Relaxed structures from a DFT study of these cases:
- Si on Ga's site with added H near the interface of amorphous Al2O3 on amorphous InGa3Zn2O8
- Si on Ga's site near the interface of amorphous Al2O3 on amorphous InGa3Zn2O8

They can include metastable forms and reference structures, such as a clean host or a free molecule. Learned potentials proposed many of the starting structures, and made any amorphous part.

A periodic cell (Al52Ga29HIn10O158SiZn20, charge +2), relaxed in r2SCAN:
271
Lattice="11 0 0 0 11 0 0 0 25.3497" pbc="T T T"
O 7.872 9.358 0.203
Ga 8.322 3.879 0.279
O 0.287 9.904 0.291
In 2.511 3.893 0.436
Zn 7.531 0.285 0.594
Zn 3.618 0.647 0.651
O 5.602 7.208 0.697
Ga 5.537 5.231 0.906
Ga 9.59 9.073 0.921
Ga 3.447 7.346 0.958
O 8.968 5.441 1.113
O 3.69 5.47 1.134
O 5.839 3.166 1.19
In 10.996 6.186 1.215
O 1.529 7.722 1.165
O 3.024 2.265 1.64
O 8.972 2.787 1.636
Zn 10.913 2.859 1.705
O 3.297 10.093 1.717
O 0.396 0.987 1.787
Zn 1.452 9.674 1.903
O 6.291 0.275 2.107
O 9.013 10.522 2.126
O 0.815 4.449 2.272
O 9.884 7.755 2.312
Ga 6.052 2.007 2.559
O 6.033 5.468 2.737
O 3.954 7.817 2.74
Zn 8.328 6.335 2.759
O 7.292 7.954 3.053
Ga 10.315 0.336 3.151
Ga 5.649 7.248 3.234
Zn 8.666 3.56 3.33
Ga 2.819 1.915 3.396
Ga 3.874 9.83 3.428
In 7.322 9.97 3.415
O 0.394 9.786 3.615
O 4.656 2.449 3.801
Zn 4.787 4.462 3.764
O 0.99 6.69 3.843
Ga 10.729 8.02 3.945
O 7.251 2.291 3.964
Ga 1.293 4.792 4.018
O 2.85 0.277 4.138
O 10 1.804 4.285
O 8.731 5.156 4.3
Zn 2.844 7.092 4.258
O 5.451 9.797 4.375
O 1.744 2.884 4.489
O 3.152 5.149 4.565
O 8.682 10.588 4.933
O 3.004 8.848 5.038
O 5.23 7.208 5.078
Ga 8.341 1.417 5.244
Zn 1.626 10.233 5.153
Ga 5.561 2.33 5.469
O 5.963 4.149 5.536
O 10.059 7.896 5.626
Zn 10.684 2.904 5.826
O 0.56 4.648 5.769
Ga 4.702 8.832 5.912
O 6.718 1.093 6.209
In 7.843 4.89 6.212
Zn 4.902 5.74 6.177
In 2.478 3.663 6.366
O 8.786 2.794 6.514
O 4.075 2.247 6.606
Zn 10.726 6.223 6.573
In 9.171 9.472 6.673
O 0.58 10.151 6.742
O 4.62 10.363 7.034
O 7.136 9.041 7.166
O 0.94 2.426 7.424
Ga 6.412 10.71 7.442
O 3.732 4.886 7.477
O 9.18 5.662 7.524
O 1.3 6.938 7.501
O 6.289 5.909 7.588
Zn 1.399 0.553 7.732
O 4.295 7.957 7.701
Ga 0.843 8.633 7.876
O 8.758 0.144 8.09
Zn 3.014 6.553 8.209
Ga 4.401 1.671 8.306
In 7.997 2.142 8.482
O 10.077 8.764 8.511
Ga 5.363 4.597 8.707
In 6.267 7.73 8.65
Ga 3.875 9.636 8.671
O 3.06 0.553 8.81
O 6.095 1.041 8.754
O 7.061 3.905 9.028
O 2.085 9.222 9.043
Ga 0.315 2.708 9.181
Zn 8.738 5.089 9.314
O 4.37 3.094 9.482
O 0.221 0.791 9.623
O 9.604 3.177 9.558
O 5.522 9.547 9.625
O 4.503 5.953 9.718
Ga 9.547 10.88 9.793
O 1.552 3.898 9.883
O 7.736 7.116 10.029
Ga 9.456 7.822 9.975
O 10.242 6.226 10.266
Zn 1.865 10.904 10.321
Zn 6.261 0.16 10.592
O 8.2 0.965 10.585
Ga 3.026 3.101 10.717
O 9.746 9.412 11.004
In 0.725 5.325 11.289
Si 4.069 5.961 11.279
O 2.579 6.736 11.268
O 3.036 9.807 11.338
O 2.37 1.588 11.502
In 9.115 2.583 11.698
Zn 7.345 6.327 11.849
O 3.606 4.464 11.879
O 5.345 0.989 12.105
O 10.866 3.591 12.146
O 8.101 4.537 12.116
O 5.322 6.502 12.131
Ga 2.342 8.398 12.183
Zn 3.712 0.141 12.571
O 10.295 0.964 12.826
Ga 9.863 9.112 12.846
Ga 1.082 1.377 12.882
H 4.458 7.569 12.922
O 8.35 7.892 12.949
O 0.642 8.307 13.021
O 0.77 5.638 13.373
O 3.709 8.031 13.392
Ga 6.21 1.789 13.494
O 8.064 2.122 13.639
O 2.056 10.944 13.607
O 6.013 3.63 13.7
Zn 4.236 4.304 13.735
Al 7.807 4.124 13.816
Al 0.149 4.061 13.907
O 1.352 2.741 14.015
O 6.621 10.278 14.022
Ga 7.192 8.594 14.178
Al 0.734 7.075 14.351
O 9.633 9.981 14.456
Ga 9.414 0.942 14.613
O 9.496 4.138 14.619
O 7.457 5.675 14.75
O 4.214 5.826 15.042
O 5.51 1.456 15.236
Al 3.812 7.709 15.185
O 5.829 7.699 15.182
Al 2.154 10.528 15.313
O 2.115 6.929 15.376
O 10.327 7.326 15.356
O 3.312 3.528 15.461
O 3.51 9.453 15.504
Al 6.432 10.987 15.607
Al 5.885 5.858 15.66
Al 8.8 6.457 15.688
Al 1.492 2.575 15.806
O 0.841 4.344 15.794
Al 2.554 5.192 15.831
O 10.533 1.972 15.85
O 8.113 0.418 16.028
O 8.211 8.256 15.959
Al 10.006 9.053 16.011
O 2.354 1.073 16.095
O 0.705 9.745 16.061
Al 4.774 2.806 16.202
Al 9.794 3.596 16.392
O 5.83 4.213 16.505
O 5.805 9.815 16.727
O 9.016 5.233 16.949
Al 6.62 8.221 16.875
O 8.115 2.939 16.971
O 4.116 7.661 17.138
O 6.748 6.405 17.229
Al 4.173 9.434 17.265
Al 7.341 4.48 17.408
Al 8.021 1.302 17.567
O 2.63 5.311 17.588
O 4.36 2.076 17.718
O 1.587 2.647 17.792
Al 1.154 9.713 17.809
O 2.845 10.351 17.773
Al 2.742 1.168 17.959
O 10.197 9.174 18.053
O 10.38 3.542 18.191
Al 2.847 6.968 18.162
O 1.446 8.038 18.253
O 6.582 0.684 18.354
Al 1.277 4.386 18.38
O 9.423 0.947 18.541
O 0.851 0.273 18.625
Al 10.976 1.891 18.586
O 0.221 5.794 18.565
O 6.992 8.529 18.568
Al 9.569 5.103 18.953
Al 7.349 6.821 19.026
Al 10.823 7.48 18.984
O 7.595 4.82 19.128
O 9.093 6.896 19.117
Al 5.212 1.613 19.239
Al 9.567 10.361 19.34
O 4.687 9.392 19.38
Al 6.455 10.026 19.523
O 3.411 1.051 19.708
O 3.504 6.81 19.767
O 1.962 4.306 20.098
O 6.011 6.443 20.133
O 6.086 2.886 20.198
O 8.085 10.275 20.231
O 0.54 1.971 20.283
Al 1.065 0.211 20.491
Al 4.928 7.863 20.502
O 5.675 0.43 20.598
Al 6.211 4.679 20.565
O 2.186 9.797 20.591
Al 3.863 10.546 20.635
O 9.911 4.749 20.667
O 0.274 7.515 20.7
O 10.543 10.33 20.779
Al 3.033 5.53 20.868
O 6.309 8.832 21.241
Al 1.411 3.071 21.27
O 4.449 4.601 21.399
Al 1.807 8.211 21.532
Al 6.688 1.716 21.556
Al 0.152 5.849 21.577
O 3.71 8.252 21.82
O 8.369 2.395 21.944
Al 7.698 9.683 21.863
O 7.284 4.905 22.033
O 1.904 6.308 21.972
Al 8.964 4.25 22.097
O 1.067 0.46 22.284
O 2.764 2.479 22.29
O 0.509 4.025 22.41
O 3.963 10.946 22.477
Al 10.693 10.23 22.601
O 7.087 0.161 22.747
Al 4.223 3.398 22.682
O 9.151 9.094 22.713
O 9.847 6.001 22.808
O 5.711 2.469 22.859
Al 2.55 0.842 23.049
O 0.891 8.877 23.034
Al 6.649 5.778 23.434
O 5.079 6.41 23.386
Al 4.275 7.922 23.435
Al 9.318 7.496 23.534
Al 5.439 10.822 23.48
Al 8.778 1.752 23.555
O 10.057 0.555 23.92
O 9.34 3.609 23.931
O 7.639 7.142 23.988
O 5.502 9.131 24.027
Al 0.11 3.978 24.084
O 4.123 3.501 24.447
O 2.967 8.05 24.603
O 2.161 0.55 24.704
Al 5.76 2.576 24.757
O 6.711 4.609 24.819
Al 1.134 8.418 24.769
O 5.199 0.84 24.899
O 7.59 1.953 24.867
O 0.984 5.191 24.978
O 10.341 7.719 24.97
Al 6.648 8.209 25.032
O 0.585 2.615 25.109
Al 0.471 0.758 25.262

A periodic cell (Al52Ga29HIn10O158SiZn20, charge +2), relaxed in r2SCAN:
271
Lattice="11 0 0 0 11 0 0 0 25.3497" pbc="T T T"
Ga 8.368 3.887 0.216
O 7.86 9.387 0.22
O 0.281 9.902 0.278
In 2.524 3.902 0.429
Zn 7.544 0.342 0.717
Zn 3.61 0.683 0.683
O 5.618 7.187 0.732
Ga 9.579 9.1 0.913
Ga 5.551 5.235 0.968
Ga 3.431 7.329 1.011
O 5.791 3.206 1.211
O 8.934 5.445 1.168
O 3.689 5.46 1.179
In 10.966 6.189 1.236
O 1.51 7.721 1.205
O 8.986 2.805 1.605
O 2.987 2.294 1.687
Zn 10.933 2.873 1.674
O 3.27 10.125 1.749
O 0.365 0.99 1.755
Zn 1.425 9.694 1.904
O 8.963 10.559 2.136
O 6.259 0.384 2.198
O 0.76 4.473 2.331
O 9.841 7.801 2.309
Ga 6.015 2.126 2.636
Zn 8.279 6.423 2.744
O 5.994 5.513 2.822
O 3.915 7.819 2.788
Ga 10.275 0.393 3.13
O 7.238 8.004 3.132
Zn 8.684 3.709 3.229
Ga 5.602 7.291 3.347
Ga 2.785 2.017 3.463
Ga 3.818 9.897 3.466
In 7.253 10.02 3.459
O 0.34 9.835 3.603
O 4.612 2.579 3.878
Zn 4.706 4.611 3.883
O 0.894 6.727 3.893
O 7.249 2.525 3.959
Ga 10.654 8.082 3.954
Ga 1.209 4.83 4.084
O 2.82 0.362 4.173
O 9.986 1.848 4.279
O 8.741 5.257 4.288
Zn 2.741 7.15 4.284
O 5.383 9.792 4.414
O 1.712 2.962 4.587
O 3.062 5.231 4.7
O 8.579 10.711 4.942
O 2.899 8.915 5.03
Zn 1.541 10.334 5.136
Ga 8.282 1.558 5.192
O 5.152 7.242 5.19
Ga 5.455 2.515 5.567
O 9.964 8.011 5.631
O 5.872 4.325 5.659
Zn 10.705 2.886 5.821
O 0.468 4.705 5.841
Ga 4.552 8.858 5.96
O 6.622 1.22 6.132
In 7.816 4.961 6.154
Zn 4.772 5.891 6.432
O 8.74 2.892 6.503
In 2.408 3.874 6.51
Zn 10.65 6.33 6.561
O 4.02 2.463 6.749
In 9.094 9.616 6.671
O 0.48 10.274 6.71
O 4.469 10.443 6.991
O 7.057 9.224 7.218
Ga 6.237 10.854 7.321
O 0.927 2.453 7.436
O 9.07 5.806 7.513
O 1.224 7.045 7.48
Zn 1.454 0.577 7.743
O 3.594 5.098 7.761
O 6.206 6.06 7.791
O 4.133 8.043 7.803
Ga 0.748 8.729 7.809
O 8.857 0.296 8.066
Ga 4.389 1.905 8.451
In 7.975 2.217 8.467
O 9.986 8.828 8.499
O 6.069 1.147 8.706
Zn 2.754 6.694 8.676
In 6.151 7.928 8.71
Ga 3.78 9.776 8.667
O 3.082 0.726 8.885
Ga 5.316 4.833 8.934
O 1.942 9.52 8.918
O 7.004 3.97 9.085
Ga 0.303 2.733 9.176
Zn 8.629 5.078 9.222
O 9.596 3.242 9.549
O 0.209 0.894 9.736
O 4.42 3.288 9.671
O 5.378 9.694 9.662
O 1.519 3.972 9.849
Ga 9.562 10.938 9.762
Ga 9.289 7.952 9.947
O 4.504 6.243 10.083
O 7.535 7.497 10.21
Zn 1.861 0.031 10.362
Zn 6.259 0.212 10.547
O 9.773 6.24 10.492
O 8.174 0.978 10.567
O 1.797 6.893 10.55
Ga 2.993 3.342 10.795
O 9.8 9.489 10.988
In 0.52 5.35 11.183
O 2.928 9.757 11.319
O 2.449 1.745 11.506
H 6.31 6.952 11.467
In 9.164 2.502 11.693
Si 4.353 6.154 11.698
Ga 2.101 8.229 11.76
O 3.627 4.686 12.037
Zn 8.304 6.232 11.979
O 5.319 0.94 12.092
O 10.986 3.472 12.11
O 8.249 4.362 12.187
O 5.93 6.378 12.177
Zn 3.653 0.131 12.49
O 3.586 7.287 12.667
O 10.312 0.942 12.821
Ga 1.06 1.541 12.775
Ga 9.97 9.235 12.824
O 8.566 7.894 12.986
O 0.663 8.347 13.021
O 0.464 5.683 13.291
O 1.971 0.047 13.475
Ga 6.237 1.702 13.452
O 8.074 2.021 13.668
O 6.039 3.552 13.667
Zn 4.194 4.016 13.777
Al 7.852 3.988 13.864
Al 0.166 4.054 13.905
O 6.746 10.242 13.939
O 1.423 2.786 14.02
Ga 7.261 8.531 14.121
Al 0.657 7.075 14.313
Al 3.836 7.47 14.549
O 9.692 9.991 14.476
Ga 9.476 0.923 14.626
O 9.542 3.931 14.633
O 7.558 5.598 14.725
O 4.276 5.701 14.902
O 5.787 7.614 14.944
O 3.422 9.225 14.985
O 2.187 6.815 15.1
Al 2.071 10.471 15.102
O 5.575 1.388 15.213
O 10.322 7.301 15.446
O 3.366 3.445 15.505
Al 5.941 5.775 15.541
Al 6.56 10.947 15.527
Al 1.563 2.514 15.8
O 0.907 4.331 15.788
Al 2.599 5.158 15.799
Al 8.742 6.477 15.812
O 10.626 1.889 15.894
O 8.133 8.257 15.917
O 8.197 0.351 16.05
O 2.396 0.953 16.01
Al 10.007 9.037 16.019
O 0.754 9.658 15.997
Al 4.854 2.724 16.205
Al 9.847 3.515 16.406
O 5.888 4.157 16.457
O 5.761 9.785 16.525
Al 4.103 9.323 16.64
Al 6.437 8.148 16.84
O 9.062 5.142 16.935
O 8.155 2.855 17
O 6.833 6.367 17.101
O 4.334 7.659 17.108
Al 7.385 4.411 17.391
O 2.718 5.346 17.544
Al 8.097 1.219 17.588
O 2.996 10.183 17.572
O 4.42 1.981 17.694
O 1.686 2.593 17.734
Al 1.26 9.635 17.731
Al 2.814 1.022 17.899
O 10.277 9.133 18.017
O 10.444 3.46 18.18
Al 3.047 6.993 18.154
O 1.549 7.959 18.163
O 6.631 0.59 18.326
Al 1.372 4.352 18.335
O 1.043 0.22 18.544
O 9.51 0.836 18.548
Al 0.072 1.812 18.531
O 0.27 5.718 18.538
O 6.978 8.514 18.481
Al 9.614 5.049 18.933
Al 10.918 7.415 18.914
Al 7.403 6.823 18.975
O 9.153 6.873 19.012
O 7.628 4.816 19.09
Al 5.245 1.551 19.236
Al 9.584 10.239 19.346
Al 6.489 10.044 19.421
O 3.512 0.908 19.656
O 4.838 9.341 19.656
O 3.575 6.796 19.794
O 6.092 2.91 20.129
O 2.022 4.253 20.059
O 6.072 6.44 20.085
O 0.631 1.9 20.229
O 8.092 10.083 20.224
Al 1.129 0.149 20.464
Al 6.243 4.699 20.549
O 5.836 0.46 20.63
O 0.329 7.488 20.633
O 2.225 9.727 20.567
O 9.907 4.716 20.658
Al 5.029 7.831 20.657
O 10.591 10.298 20.748
Al 3.898 10.454 20.689
Al 3.058 5.501 20.846
Al 1.428 3.04 21.246
O 4.485 4.599 21.395
Al 6.689 1.814 21.5
Al 0.159 5.836 21.54
Al 1.847 8.154 21.535
O 6.388 8.595 21.586
O 1.912 6.255 21.942
O 3.708 8.212 21.893
Al 7.733 9.589 21.902
O 8.368 2.355 21.97
O 7.298 4.89 22.032
Al 8.985 4.224 22.139
O 1.132 0.4 22.258
O 2.798 2.452 22.253
O 0.52 3.989 22.388
O 4.029 10.936 22.486
Al 10.749 10.182 22.585
Al 4.235 3.396 22.676
O 9.22 9.067 22.716
O 5.727 2.464 22.849
O 9.879 6.047 22.75
O 7.216 0.118 22.851
Al 2.594 0.826 23.049
O 0.929 8.826 23.032
O 5.097 6.395 23.419
Al 8.561 1.38 23.469
Al 6.671 5.771 23.451
Al 9.337 7.479 23.547
Al 4.298 7.911 23.502
Al 5.483 10.812 23.538
O 10.062 0.489 23.865
O 9.344 3.774 23.938
O 7.67 7.119 24.047
Al 0.11 3.974 24.07
O 5.473 9.146 24.142
O 4.114 3.493 24.433
O 2.172 0.554 24.701
O 2.967 8.014 24.652
Al 5.774 2.612 24.775
O 6.701 4.579 24.826
Al 1.138 8.389 24.785
O 5.195 0.874 24.916
O 7.602 1.934 24.868
O 0.979 5.177 25.002
O 10.35 7.705 24.988
O 0.583 2.604 25.082
Al 6.66 8.198 25.072
Al 0.462 0.756 25.229

A periodic cell (Al52Ga29HIn10O158SiZn20, charge +1, net moment 1 μB), relaxed in r2SCAN:
271
Lattice="11 0 0 0 11 0 0 0 25.3497" pbc="T T T"
Ga 8.365 3.889 0.223
O 7.861 9.383 0.219
O 0.28 9.901 0.282
In 2.511 3.887 0.434
Zn 7.572 0.354 0.736
Zn 3.606 0.66 0.697
O 5.594 7.165 0.682
Ga 9.576 9.089 0.921
Ga 5.533 5.222 0.988
Ga 3.418 7.321 1.026
O 8.929 5.451 1.149
O 5.782 3.201 1.218
O 3.671 5.451 1.17
In 10.964 6.183 1.249
O 1.502 7.718 1.204
O 8.977 2.798 1.602
O 2.982 2.276 1.685
Zn 10.922 2.863 1.685
O 3.269 10.084 1.737
O 0.35 0.98 1.77
Zn 1.413 9.694 1.919
O 8.96 10.553 2.133
O 6.251 0.366 2.183
O 0.761 4.46 2.324
O 9.828 7.788 2.309
Ga 5.992 2.104 2.641
O 5.961 5.512 2.835
Zn 8.263 6.38 2.756
O 3.904 7.785 2.804
O 7.22 7.977 3.094
Ga 10.259 0.378 3.16
Zn 8.692 3.625 3.278
Ga 5.588 7.286 3.409
Ga 2.771 1.997 3.466
Ga 3.8 9.847 3.468
In 7.245 9.997 3.45
O 0.33 9.817 3.605
O 4.595 2.544 3.884
Zn 4.702 4.581 3.919
O 0.878 6.709 3.875
O 7.23 2.469 3.963
Ga 10.636 8.065 3.961
O 2.803 0.327 4.144
Ga 1.199 4.805 4.088
O 9.938 1.849 4.282
O 8.694 5.207 4.287
Zn 2.716 7.131 4.329
O 5.38 9.714 4.381
O 1.696 2.943 4.577
O 3.043 5.214 4.709
O 8.585 10.672 4.925
O 2.91 8.897 5.045
Ga 8.227 1.5 5.228
O 5.143 7.2 5.234
Zn 1.545 10.317 5.154
Ga 5.412 2.445 5.593
O 9.894 7.966 5.608
O 5.831 4.266 5.663
O 0.427 4.678 5.826
Zn 10.644 2.868 5.854
Ga 4.582 8.842 5.992
O 6.566 1.127 6.126
In 7.761 4.922 6.165
O 8.684 2.842 6.519
In 2.351 3.853 6.543
Zn 4.718 5.838 6.464
Zn 10.603 6.3 6.571
In 9.003 9.546 6.678
O 0.408 10.263 6.662
O 3.966 2.451 6.752
O 4.446 10.437 6.976
O 6.962 9.14 7.175
O 0.877 2.422 7.428
O 1.208 7.055 7.382
Ga 6.217 10.806 7.442
O 9.035 5.738 7.497
Zn 1.38 0.53 7.768
O 3.522 5.095 7.783
O 6.154 6.007 7.792
O 4.099 8.031 7.842
Ga 0.695 8.718 7.765
O 8.706 0.22 8.086
Ga 4.339 1.923 8.466
In 7.949 2.218 8.512
O 9.953 8.799 8.476
O 6.033 1.208 8.71
Zn 2.698 6.697 8.657
Ga 3.737 9.79 8.653
In 6.088 7.867 8.782
O 1.885 9.558 8.84
O 3.053 0.722 8.881
Ga 5.317 4.833 9.032
Ga 0.276 2.708 9.187
O 7.005 3.987 9.155
Zn 8.62 5.109 9.28
O 9.57 3.213 9.54
O 5.424 9.771 9.529
O 0.155 0.844 9.675
O 4.383 3.294 9.688
O 1.504 3.94 9.813
Ga 9.494 10.902 9.774
Ga 9.317 7.895 9.957
O 7.573 7.36 10.12
O 4.612 6.251 10.161
Zn 1.816 0.028 10.36
O 9.855 6.208 10.374
O 1.806 6.911 10.46
Zn 6.222 0.244 10.56
O 8.141 0.988 10.575
Ga 2.952 3.339 10.826
O 9.72 9.457 10.983
In 0.537 5.364 11.144
O 2.935 9.741 11.234
O 2.4 1.713 11.474
In 9.143 2.521 11.701
Ga 2.132 8.2 11.72
Si 4.419 6.108 11.787
Zn 7.655 6.293 11.893
O 3.513 4.679 12.036
O 5.29 0.945 12.092
O 10.958 3.503 12.062
O 8.227 4.409 12.171
H 5.725 8.768 12.191
Zn 3.656 0.08 12.461
O 5.826 6.005 12.497
O 3.56 7.276 12.674
O 10.318 0.978 12.782
Ga 1.07 1.491 12.785
Ga 9.829 9.102 12.834
O 0.63 8.31 12.917
O 8.355 7.928 12.975
O 0.623 5.639 13.242
Ga 6.67 8.708 13.417
O 1.988 0.006 13.464
Ga 6.305 1.518 13.51
O 8.133 2.026 13.689
O 6.084 3.41 13.686
Zn 4.333 4.088 13.724
Al 0.174 4.048 13.832
Al 7.843 3.985 13.858
O 1.396 2.768 14.004
O 6.813 10.489 13.968
Al 0.731 7.063 14.21
O 9.759 10.009 14.432
Ga 9.506 0.917 14.605
O 9.57 3.994 14.597
Al 3.843 7.478 14.59
O 7.554 5.566 14.766
O 4.282 5.716 14.93
O 5.821 7.707 14.93
O 3.446 9.256 14.974
O 2.193 6.825 15.107
Al 2.079 10.461 15.107
O 5.614 1.403 15.313
O 10.389 7.296 15.291
O 3.364 3.455 15.474
Al 5.946 5.858 15.536
Al 6.622 10.989 15.624
Al 8.82 6.51 15.677
Al 1.573 2.522 15.782
O 0.897 4.319 15.816
Al 2.615 5.156 15.781
O 10.637 1.912 15.896
Al 10.015 9.009 15.935
O 2.392 0.951 16.006
O 0.76 9.654 16.019
O 8.277 0.352 16.101
O 8.345 8.232 16.083
Al 4.862 2.771 16.194
Al 9.915 3.588 16.366
O 5.886 4.202 16.456
O 5.797 9.788 16.543
Al 4.134 9.305 16.633
Al 6.675 8.231 16.712
O 9.101 5.224 16.913
O 8.205 2.92 16.971
O 4.202 7.628 17.021
O 6.784 6.426 17.114
Al 7.414 4.483 17.316
O 2.684 5.331 17.541
Al 8.156 1.295 17.581
O 3.03 10.187 17.579
O 4.411 2.032 17.696
O 1.689 2.588 17.736
Al 1.265 9.638 17.746
Al 2.826 1.033 17.88
Al 3.004 6.982 18.122
O 10.328 9.149 18.109
O 10.477 3.504 18.177
O 1.542 7.972 18.213
O 6.662 0.653 18.3
Al 1.331 4.359 18.304
O 6.988 8.57 18.448
Al 0.095 1.832 18.516
O 1.065 0.23 18.559
O 9.521 0.876 18.596
O 0.265 5.759 18.593
Al 9.597 5.089 18.925
Al 7.383 6.866 18.907
Al 10.888 7.468 18.931
O 7.622 4.837 19.047
O 9.132 6.899 19.072
Al 5.252 1.6 19.212
Al 6.513 10.097 19.34
Al 9.588 10.257 19.359
O 3.534 0.929 19.65
O 4.89 9.357 19.71
O 3.586 6.803 19.766
O 2.011 4.256 20.045
O 6.097 2.944 20.127
O 6.097 6.479 20.085
O 0.63 1.908 20.234
O 8.075 10.076 20.235
Al 1.127 0.162 20.466
Al 6.277 4.731 20.507
O 5.853 0.494 20.608
Al 4.999 7.81 20.644
O 2.246 9.75 20.59
O 9.893 4.715 20.655
O 0.307 7.519 20.667
Al 3.917 10.5 20.686
Al 3.054 5.5 20.802
O 10.582 10.32 20.776
Al 1.43 3.051 21.237
O 4.486 4.624 21.385
Al 6.684 1.849 21.484
Al 0.142 5.835 21.522
Al 1.844 8.172 21.54
O 6.364 8.588 21.655
O 1.903 6.261 21.9
O 3.703 8.187 21.9
Al 7.736 9.608 21.913
O 8.365 2.356 21.97
O 7.301 4.893 22.024
Al 8.986 4.219 22.133
O 2.802 2.463 22.25
O 1.137 0.411 22.268
O 0.517 3.991 22.387
O 4.039 10.946 22.487
Al 10.753 10.196 22.597
Al 4.237 3.416 22.665
O 9.217 9.07 22.723
O 5.725 2.474 22.847
O 9.881 6.045 22.754
O 7.214 0.114 22.864
O 0.932 8.836 23.043
Al 2.599 0.84 23.054
O 5.117 6.413 23.389
Al 8.555 1.387 23.472
Al 6.687 5.761 23.451
Al 9.344 7.48 23.547
Al 4.294 7.921 23.513
Al 5.487 10.827 23.546
O 10.055 0.494 23.873
O 9.337 3.767 23.936
O 7.672 7.12 24.041
Al 0.104 3.973 24.069
O 5.477 9.151 24.14
O 4.111 3.511 24.425
O 2.171 0.557 24.705
O 2.964 8.005 24.657
Al 5.764 2.62 24.776
O 6.691 4.575 24.826
Al 1.135 8.39 24.794
O 5.175 0.886 24.914
O 7.591 1.933 24.87
O 0.973 5.175 25.002
O 10.35 7.704 24.989
O 0.577 2.602 25.087
Al 6.664 8.195 25.075
Al 0.461 0.755 25.241
